Relaxed structures from a DFT study of La on Al's site in a stack of amorphous Al2O3 between Mo(110) electrodes

They can include metastable forms and reference structures, such as a clean host or a free molecule. Learned potentials proposed many of the starting structures, and made any amorphous part.

A periodic cell (Al66Mo80O99), relaxed in HSE06:
245
Lattice="10.3305 0 0 -0.961 10.8722 0 0.2817 -0.5914 27.2371" pbc="T T T"
Mo 5.807 7.621 0.016
Mo 3.208 8.177 0.033
Mo 8.311 9.542 0.043
Mo 1.263 0.707 0.067
Mo 8.933 1.384 0.099
Mo 3.632 2.771 0.119
Mo 8.731 4.164 0.055
Mo 6.096 4.95 0.138
Mo 0.804 6.124 0.102
Mo 8.545 6.836 0.111
Mo 5.456 10.517 0.076
Mo 7.78 0.493 2.205
Mo 5.103 1.169 2.21
Mo 2.493 1.804 2.181
Mo -0.132 2.5 2.214
Mo 7.524 3.156 2.222
Mo 4.893 3.879 2.19
Mo 2.271 4.527 2.213
Mo -0.34 5.159 2.207
Mo 7.299 5.917 2.215
Mo 4.634 6.595 2.227
Mo 2.005 7.218 2.191
Mo -0.632 7.906 2.219
Mo 7.031 8.632 2.151
Mo 4.374 9.328 2.164
Mo 1.768 9.954 2.169
Mo -0.85 10.636 2.218
Mo 3.934 0.135 4.403
Mo 1.308 0.772 4.439
Mo 8.974 1.468 4.433
Mo 6.337 2.165 4.414
Mo 3.686 2.836 4.439
Mo 1.06 3.478 4.392
Mo 8.742 4.192 4.429
Mo 6.093 4.875 4.431
Mo 3.455 5.537 4.414
Mo 0.821 6.221 4.412
Mo 8.495 6.921 4.384
Mo 5.839 7.612 4.415
Mo 3.206 8.29 4.426
Mo 0.596 8.941 4.421
Mo 8.247 9.641 4.438
Mo 5.608 10.317 4.409
Mo 5.163 1.124 6.635
Mo -0.118 2.508 6.643
Mo 7.582 3.206 6.647
Mo -0.347 5.182 6.561
Mo 7.282 5.885 6.607
Mo 4.677 6.627 6.616
Mo 2.026 7.249 6.647
Mo -0.6 7.937 6.612
Mo 7.037 8.652 6.617
Mo 4.406 9.309 6.635
Mo -0.858 10.665 6.615
Mo 7.796 0.492 6.663
Mo 2.51 1.833 6.669
Mo 4.925 3.851 6.689
Mo 2.28 4.57 6.653
Mo 1.78 9.959 6.667
Mo 8.561 6.872 8.578
Mo 3.393 5.444 8.74
Mo 5.796 7.579 8.711
Mo 0.544 9.01 8.739
Mo 3.92 0.123 8.806
Mo 9.183 1.483 8.771
Mo 3.752 2.793 8.805
Mo 8.817 4.237 8.833
Mo 3.214 8.158 8.823
Mo 1.39 0.73 8.885
Mo 6.278 2.121 8.919
Mo 0.971 3.643 8.862
Mo 6.007 4.942 8.856
Mo 0.693 6.292 8.901
Mo 8.275 9.647 8.915
Mo 5.67 10.42 8.883
O 7.215 3.724 9.951
O 2.713 4.029 10.228
O 9.821 3.065 10.26
O 1.369 7.727 10.312
O 4.396 7.804 10.692
Al 8.338 7.81 10.944
O 4.021 -0.181 11.005
Al 7.832 0.605 11.024
O 1.229 1.023 10.978
Al 4.494 9.566 11.133
Al 9.491 10.474 11.1
Al 4.976 1.461 11.154
O 5.568 5.013 11.157
Al 5.365 6.646 11.576
Al 6.955 4.02 11.715
O 8.011 2.267 11.919
Al 2.589 3.49 11.923
O 6.96 7.353 11.942
Al 2.575 0.363 11.969
O 3.456 1.997 11.957
Al 0.87 8.055 12.006
O 8.567 4.771 12.101
O 0.505 9.756 12.129
Al 9.591 3.267 12.168
O 9.092 -0.034 12.255
O 9.569 7.369 12.261
O 0.955 3.726 12.572
O 5.905 1.092 12.728
O 4.157 9.465 12.914
Al 9.081 5.965 13.267
O 4.955 6.936 13.312
O 6.28 3.572 13.361
O 3.256 4.199 13.432
O 1.957 7.617 13.361
Al 7.395 2.161 13.619
O 3.051 0.139 13.733
Al 6.646 7.497 13.681
Al 4.859 0.198 13.835
Al 3.649 8.039 13.764
Al 7.915 10.444 13.951
O 9 3.025 14.059
Al 1.582 4.466 14.244
O 0.189 5.76 14.243
O 7.04 9.021 14.201
Al 4.761 3.717 14.283
O 7.675 6.206 14.343
O 7.758 0.782 14.693
O 10.412 -0.233 14.845
Al 1.863 -0.264 14.98
O 4.584 2.179 15.131
Al 1.193 7.078 15.066
O 1.041 3.206 15.329
O 2.401 5.755 15.34
O 5.218 5.091 15.37
O 4.454 10.446 15.358
O 3.837 7.944 15.539
O 1.291 8.966 15.604
Al 9.561 3.341 15.75
Al 6.933 5.501 15.832
Al 3.968 6.196 15.991
Al 6.981 -0.012 16.134
O 2.064 1.012 16.187
O 7.791 3.981 16.319
Al 3.71 1.561 16.532
Al 9.927 -0.015 16.569
O 7.494 9.932 16.64
O 0.386 6.978 16.724
Al 3.718 9.425 16.694
O 6.739 6.931 16.807
O 9.761 1.751 16.892
Al 1.326 2.639 17.109
O 6.817 1.27 17.346
O 0.136 4.122 17.283
Al 0.774 8.58 17.37
O 4.293 0.221 17.508
Al 6.808 8.507 17.536
Al 6.918 3.01 17.643
O 5.287 9.512 17.577
O -0.256 10.003 17.568
O 3.07 2.773 17.696
O 4.067 6.255 17.691
Al 0.47 5.682 17.927
O 5.499 3.944 17.993
O 2.574 8.665 17.986
Al 5.721 0.257 18.7
Al 9.443 1.887 18.714
O 8.234 3.187 18.89
Al 5.22 5.489 18.855
O 1.794 6.177 18.992
Al 3.245 7.199 18.984
O 0.775 2.305 19.084
Al 4.154 3.011 19.139
O 9.342 0.205 19.172
O 0.37 8.438 19.191
O 7.397 8.46 19.203
O 9.705 5.929 19.284
O 5.523 1.916 19.448
Al -0.537 9.966 19.433
Al 8.433 4.809 19.639
O 6.879 5.64 19.559
Al 2.156 9.608 19.621
O 4.845 7.102 19.799
O 3.967 4.606 19.914
O 3.763 10.142 19.913
O 1.896 -0.047 20.016
O 6.943 0.104 20.129
Al 0.759 6.971 20.294
Al 7.411 9.942 20.341
Al 6.498 7.36 20.445
Al 1.619 1.647 20.488
O 3.267 2.184 20.644
O 2.297 8.14 20.601
Al 6.528 1.737 20.954
O 9.056 9.764 21.135
O 9.09 4.509 21.319
Al 4.804 9.917 21.343
O 6.319 8.908 21.381
O 8.156 1.941 21.45
Al 3.218 4.993 21.468
O 5.73 3.272 21.681
O 1.917 6.111 21.704
O -0.408 7.378 21.657
O 7.201 6.307 21.896
O 0.591 2.009 21.975
Al 9.347 2.925 22.096
O 5.429 0.756 22.151
Al 4.194 2.4 22.207
Al 8.938 6.052 22.173
Al 6.121 4.881 22.27
O 4.574 5.735 22.323
Al 2.624 7.687 22.363
O 3.926 8.884 22.514
O 2.91 3.682 22.612
Al -0.476 9.002 22.586
O 1.348 -0.334 23.466
O 1.215 8.266 23.508
Al 0.668 1.279 23.664
O 8.382 8.834 23.673
O 9.207 3.46 23.786
O 8.86 6.102 23.923
Al 5.488 0.633 24.037
O 4.376 2.093 23.98
O 6.103 4.633 24.03
O 5.769 10.158 23.976
O 9.278 0.921 24.081
Al 4.719 5.929 24.14
O 5.868 7.321 24.083
O 3.311 7.125 24.155
Al 4.621 8.713 24.21
Al 2.306 3.896 24.28
Al 7.606 7.314 24.271
Al 7.487 10.252 24.277
O 1.117 5.271 24.487
Al 1.51 9.777 24.719
O 3.32 10.195 24.72
O 6.69 1.87 24.79
O 1.432 2.446 24.751
Al 9.698 4.823 24.93
Al 1.641 6.993 24.91
Al 8.436 2.324 24.988
Al 5.366 3.269 24.975
O 3.801 4.581 25.001
O 7.764 7.436 26.04
O 7.513 10.133 26.039
O 4.951 8.435 26.062
Mo 4.155 -0.373 27.108
Mo 1.273 2.786 27.112
Mo 6.56 1.655 27.208
Mo 3.738 4.971 27.166
Mo 0.873 8.383 27.192
